Relaxed structures: monolayer ZrSe3 on Pb(100)

The learned potential PET-MAD placed the sheet on the contact. DFT then relaxed the sheet and the contact's outer planes.

The sheet on a slab of the contact (Pb40Se36Zr12), relaxed in r2SCAN+rVV10:
88
Lattice="0 10.8965 0 -11.2832 0 0 0 0 30.6483" pbc="T T F"
Pb -5.642 0 6.98
Pb -2.257 1.09 6.98
Pb -10.155 2.179 6.98
Pb -6.77 3.269 6.98
Pb -3.385 4.359 6.98
Pb 0 5.448 6.98
Pb -7.898 6.538 6.98
Pb -4.513 7.628 6.98
Pb -1.128 8.717 6.98
Pb -9.027 9.807 6.98
Pb 0 0 9.305
Pb -7.898 1.09 9.305
Pb -4.513 2.179 9.305
Pb -1.128 3.269 9.305
Pb -9.027 4.359 9.305
Pb -5.642 5.448 9.305
Pb -2.257 6.538 9.305
Pb -10.155 7.628 9.305
Pb -6.77 8.717 9.305
Pb -3.385 9.807 9.305
Pb -5.642 0 11.989
Pb -2.257 1.09 11.989
Pb -10.155 2.179 11.989
Pb -6.77 3.269 11.989
Pb -3.385 4.359 11.989
Pb 0 5.448 11.989
Pb -7.898 6.538 11.989
Pb -4.513 7.628 11.989
Pb -1.128 8.717 11.989
Pb -9.027 9.807 11.989
Pb -7.934 1.121 14.381
Pb -4.501 2.163 14.397
Pb -1.131 3.274 14.365
Pb -9.032 4.37 14.401
Pb -5.606 5.417 14.382
Pb -2.274 6.545 14.389
Pb -10.144 7.609 14.368
Pb -6.773 8.719 14.388
Pb -3.392 9.82 14.368
Pb -11.27 10.892 14.388
Se -10.541 1.922 17.469
Se -6.774 1.922 17.473
Se -3.019 1.919 17.472
Se -10.555 4.497 17.469
Se -6.799 4.494 17.47
Se -3.032 4.495 17.468
Se -10.558 7.351 17.52
Se -6.797 7.361 17.492
Se -3.033 7.374 17.501
Se -10.544 9.938 17.5
Se -6.779 9.955 17.497
Se -3.02 9.961 17.524
Zr -8.672 3.205 19.053
Zr -4.9 3.214 19.053
Zr -1.146 3.208 19.05
Zr -8.664 8.656 19.066
Zr -4.914 8.656 19.067
Zr -1.146 8.656 19.075
Se -8.667 0.486 20.064
Se -4.907 0.488 20.067
Se -1.146 0.487 20.066
Se -8.668 5.929 20.066
Se -4.908 5.931 20.064
Se -1.146 5.929 20.066
Se -10.55 3.209 21.049
Se -6.787 3.208 21.047
Se -3.024 3.208 21.049
Se -10.545 8.656 21.064
Se -6.788 8.657 21.063
Se -3.03 8.657 21.064
Zr -10.548 0.486 22.041
Zr -6.787 0.488 22.041
Zr -3.026 0.486 22.043
Zr -10.549 5.931 22.042
Zr -6.788 5.929 22.04
Zr -3.027 5.931 22.04
Se -8.667 1.664 23.669
Se -4.906 1.662 23.672
Se -1.144 1.662 23.671
Se -8.669 4.754 23.672
Se -4.908 4.753 23.668
Se -1.148 4.755 23.671
Se -8.667 7.105 23.67
Se -4.908 7.103 23.67
Se -1.147 7.105 23.67
Se -8.668 10.21 23.671
Se -4.908 10.208 23.67
Se -1.145 10.208 23.67

The sheet on a slab of the contact (Pb50Se36Zr12), relaxed in r2SCAN+rVV10:
98
Lattice="0 10.8965 0 -11.2832 0 0 0 0 33.0674" pbc="T T F"
Pb 0 0 7.087
Pb -7.898 1.09 7.087
Pb -4.513 2.179 7.087
Pb -1.128 3.269 7.087
Pb -9.027 4.359 7.087
Pb -5.642 5.448 7.087
Pb -2.257 6.538 7.087
Pb -10.155 7.628 7.087
Pb -6.77 8.717 7.087
Pb -3.385 9.807 7.087
Pb -5.642 0 9.366
Pb -2.257 1.09 9.366
Pb -10.155 2.179 9.366
Pb -6.77 3.269 9.366
Pb -3.385 4.359 9.366
Pb 0 5.448 9.366
Pb -7.898 6.538 9.366
Pb -4.513 7.628 9.366
Pb -1.128 8.717 9.366
Pb -9.027 9.807 9.366
Pb 0 0 11.97
Pb -7.898 1.09 11.97
Pb -4.513 2.179 11.97
Pb -1.128 3.269 11.97
Pb -9.027 4.359 11.97
Pb -5.642 5.448 11.97
Pb -2.257 6.538 11.97
Pb -10.155 7.628 11.97
Pb -6.77 8.717 11.97
Pb -3.385 9.807 11.97
Pb -5.642 0 14.435
Pb -2.257 1.09 14.435
Pb -10.155 2.179 14.435
Pb -6.77 3.269 14.435
Pb -3.385 4.359 14.435
Pb 0 5.448 14.435
Pb -7.898 6.538 14.435
Pb -4.513 7.628 14.435
Pb -1.128 8.717 14.435
Pb -9.027 9.807 14.435
Pb -7.897 1.091 16.844
Pb -4.511 2.197 16.834
Pb -1.108 3.241 16.847
Pb -9.067 4.402 16.821
Pb -5.643 5.426 16.837
Pb -2.256 6.535 16.775
Pb -10.157 7.649 16.836
Pb -6.731 8.673 16.822
Pb -3.404 9.835 16.847
Pb -0.001 10.88 16.833
Se -7.863 2.4 19.894
Se -4.108 2.402 19.914
Se -0.351 2.389 19.903
Se -7.865 5.247 19.869
Se -4.112 5.25 19.865
Se -0.346 5.254 19.874
Se -7.879 7.836 19.871
Se -4.115 7.828 19.875
Se -0.349 7.832 19.867
Se -7.88 10.683 19.895
Se -4.109 10.693 19.905
Se -0.352 10.68 19.916
Zr -9.742 1.096 21.463
Zr -6.001 1.09 21.463
Zr -2.23 1.093 21.471
Zr -9.758 6.538 21.454
Zr -5.987 6.544 21.454
Zr -2.231 6.541 21.452
Se -9.753 3.819 22.463
Se -5.994 3.819 22.465
Se -2.235 3.82 22.464
Se -9.75 9.263 22.465
Se -5.991 9.263 22.464
Se -2.226 9.261 22.465
Se -7.872 6.541 23.444
Se -4.11 6.539 23.446
Se -0.351 6.542 23.446
Se -7.872 1.093 23.458
Se -4.114 1.093 23.455
Se -0.346 1.092 23.455
Zr -7.873 3.82 24.442
Zr -4.113 3.818 24.444
Zr -0.351 3.818 24.44
Zr -7.871 9.261 24.442
Zr -4.109 9.263 24.44
Zr -0.347 9.263 24.444
Se -9.755 2.641 26.066
Se -5.995 2.64 26.067
Se -2.231 2.64 26.065
Se -9.755 4.999 26.064
Se -5.993 4.998 26.068
Se -2.231 4.997 26.066
Se -9.751 8.084 26.069
Se -5.989 8.083 26.066
Se -2.229 8.085 26.067
Se -9.749 10.442 26.067
Se -5.989 10.441 26.065
Se -2.229 10.442 26.064
